Relaxed surfaces of MgAs2O6 (P-31m)

Miller indices refer to the conventional cell with roughly a = 4.8 Å, c = 4.4 Å. A slab's termination, or an adsorbate's site, needn't be the most stable one. Unless it was free, the lattice is the bulk crystal's, which may come from another functional.

A (10-12) slab (12 As, 6 Mg and 36 O atoms), relaxed in PBEsol:
54
Lattice="4.7885 0 0 0 9.4647 0 0 0 26.0995" pbc="T T F"
O 1.977 8.199 7.062
O 2.799 1.732 7.279
O 3.916 6.505 7.76
As 2.097 0.328 7.866
O 1.543 5.531 8.238
Mg 2.462 3.499 8.261
O 0.599 0.716 8.435
As 2.456 7.175 8.558
O 4.204 4.157 9.056
O 3.058 8.898 9.094
As 0.023 5.929 9.222
O 0.91 7.493 9.532
O 1.529 2.898 9.921
O 3.286 6.5 10.101
Mg 4.768 9.415 10.119
O 3.887 1.945 10.448
As 0 3.532 10.709
O 0.671 5.222 10.834
O 1.728 0.634 11.209
As 2.393 2.334 11.443
O 3.266 3.948 11.652
Mg 2.399 5.868 11.943
O 3.915 8.753 11.892
O 0.859 2.94 12.239
O 1.52 7.773 12.391
As 2.391 9.364 12.731
O 3.053 1.607 12.992
O 4.13 6.421 13.107
As 0.003 8.129 13.369
O 0.874 0.254 13.708
O 1.535 5.087 13.861
Mg 4.784 2.159 14.156
O 3.268 8.74 14.208
O 3.917 4.079 14.447
As 0.001 5.693 14.656
O 0.666 7.393 14.89
O 1.723 2.805 15.265
As 2.394 4.496 15.39
O 3.296 6.082 15.651
O 3.897 1.527 15.998
Mg 2.414 8.077 15.981
O 0.865 5.13 16.178
O 1.484 0.534 16.567
As 2.371 2.099 16.877
O 2.979 3.871 17.043
O 4.125 8.594 17.005
As 4.727 0.852 17.542
O 1.796 7.311 17.665
Mg 4.721 4.528 17.838
O 0.852 2.496 17.861
As 0.297 7.699 18.234
O 3.266 1.523 18.339
O 4.384 6.295 18.821
O 0.417 9.294 19.037

A (0001) slab (12 As, 6 Mg and 36 O atoms), relaxed in PBEsol:
54
Lattice="4.7885 0 0 0 8.2939 0 0 0 27.9993" pbc="T T F"
Mg 0.01 0 7.915
O 1.865 0 8.334
O 3.861 1.59 8.365
O 1.471 2.551 8.387
O 4.183 4.147 8.422
O 1.471 5.743 8.387
O 3.861 6.704 8.365
As 2.376 1.427 9.441
As 0.013 2.808 9.412
As 0.013 5.486 9.412
As 2.376 6.867 9.441
O 3.078 0 10.397
O 0.83 1.45 10.436
O 0.83 6.844 10.436
O 3.266 2.643 10.461
O 0.692 4.147 10.489
O 3.266 5.651 10.461
Mg 4.777 0 11.74
Mg 2.407 4.147 11.716
O 1.744 0 12.976
O 3.917 1.506 12.98
O 1.524 2.637 12.976
O 4.134 4.147 12.979
O 1.524 5.657 12.976
O 3.917 6.788 12.98
As 2.393 1.382 14.001
As 0.001 2.765 13.998
As 0.001 5.529 13.998
As 2.393 6.912 14.001
O 3.049 0 15.02
O 0.87 1.51 15.024
O 3.266 2.641 15.02
O 0.651 4.147 15.024
O 3.266 5.653 15.02
O 0.87 6.784 15.024
Mg 4.776 0 16.284
Mg 2.406 4.147 16.259
O 1.702 0 17.51
O 3.917 1.504 17.538
O 3.917 6.79 17.538
O 1.565 2.697 17.563
O 4.105 4.147 17.602
O 1.565 5.597 17.563
As 2.381 1.339 18.587
As 0.018 2.72 18.558
As 0.018 5.574 18.558
As 2.381 6.955 18.587
O 3 0 19.578
O 0.923 1.596 19.612
O 3.322 2.557 19.634
O 3.322 5.737 19.634
O 0.923 6.698 19.612
O 0.529 4.147 19.665
Mg 2.385 4.147 20.084

A (10-11) slab (8 As, 4 Mg and 24 O atoms), relaxed in PBEsol:
36
Lattice="4.7885 0 0 2.3943 6.1635 0 0 0 25.737" pbc="T T F"
O 3.836 5.465 7.184
O 5.407 1.816 7.338
As 4.897 0.315 7.905
O 6.322 4.798 7.872
Mg 2.222 2.75 8.297
O 3.237 0.863 8.437
As 4.803 5.36 8.688
O 4.136 3.682 9.082
O 0.901 0.06 9.476
O 1.519 2.687 10.225
O 5.478 5.205 10.418
As 4.783 3.546 10.794
O 3.916 1.935 11.06
Mg 2.387 6.144 11.366
O 3.268 4.212 11.59
As 2.397 2.609 11.839
O 1.744 0.923 12.187
O 5.661 3.462 12.418
O 6.31 6.075 13.319
O 3.045 2.45 13.55
As 2.392 0.765 13.898
O 3.915 5.325 14.147
Mg 4.796 3.393 14.371
O 0.872 1.439 14.677
As 2.4 5.991 14.943
O 1.705 4.331 15.319
O 3.27 0.686 15.512
O 3.888 3.314 16.261
O 3.047 5.855 16.655
As 2.379 4.177 17.049
O 1.551 2.51 17.3
Mg 2.567 0.623 17.44
As 4.68 3.058 17.832
O 5.649 4.739 17.865
O 4.17 1.557 18.399
O 3.346 4.071 18.553

A (11-22) slab (14 As, 7 Mg and 42 O atoms), relaxed in PBEsol:
63
Lattice="6.6122 0 0 0 8.2939 0 0 0 24.8032" pbc="T T F"
O 5.853 0 6.961
O 5.406 2.452 7.31
O 1.474 2.578 7.345
O 1.474 5.716 7.345
O 5.406 5.842 7.31
O 1.504 0 7.61
As 0.289 1.429 7.599
As 0.289 6.865 7.599
Mg 3.586 0 7.707
Mg 1.71 4.147 8.695
O 3.854 4.147 8.707
O 3.68 1.513 8.965
As 5.024 2.765 9.041
As 5.024 5.529 9.041
O 3.68 6.781 8.965
O 6.386 1.447 9.31
O 6.22 4.147 9.29
O 6.386 6.847 9.31
O 2.122 0 10.462
O 1.971 2.64 10.611
O 1.971 5.654 10.611
Mg 6.607 0 10.82
As 3.292 1.397 10.763
O 4.638 2.661 10.846
O 4.638 5.633 10.846
As 3.292 6.897 10.763
O 4.472 0 11.032
O 0.388 4.147 12.109
O 0.226 1.515 12.258
O 0.226 6.779 12.258
As 1.572 2.777 12.402
Mg 4.878 4.147 12.402
As 1.572 5.517 12.402
O 2.918 1.515 12.545
O 2.918 6.779 12.545
O 2.757 4.147 12.694
O 5.285 0 13.771
Mg 3.15 0 13.983
As 6.465 1.397 14.04
O 5.118 2.661 13.958
O 5.118 5.633 13.958
As 6.465 6.897 14.04
O 1.173 2.64 14.192
O 1.173 5.654 14.192
O 1.022 0 14.341
O 3.371 1.447 15.494
O 3.537 4.147 15.513
O 3.371 6.847 15.494
O 6.077 1.513 15.838
As 4.733 2.765 15.762
As 4.733 5.529 15.762
O 6.077 6.781 15.838
Mg 1.434 4.147 16.109
O 5.903 4.147 16.096
Mg 6.171 0 17.096
O 1.64 0 17.193
As 2.856 1.429 17.204
As 2.856 6.865 17.204
O 4.35 2.452 17.494
O 1.67 2.578 17.458
O 1.67 5.716 17.458
O 4.35 5.842 17.494
O 3.903 0 17.842
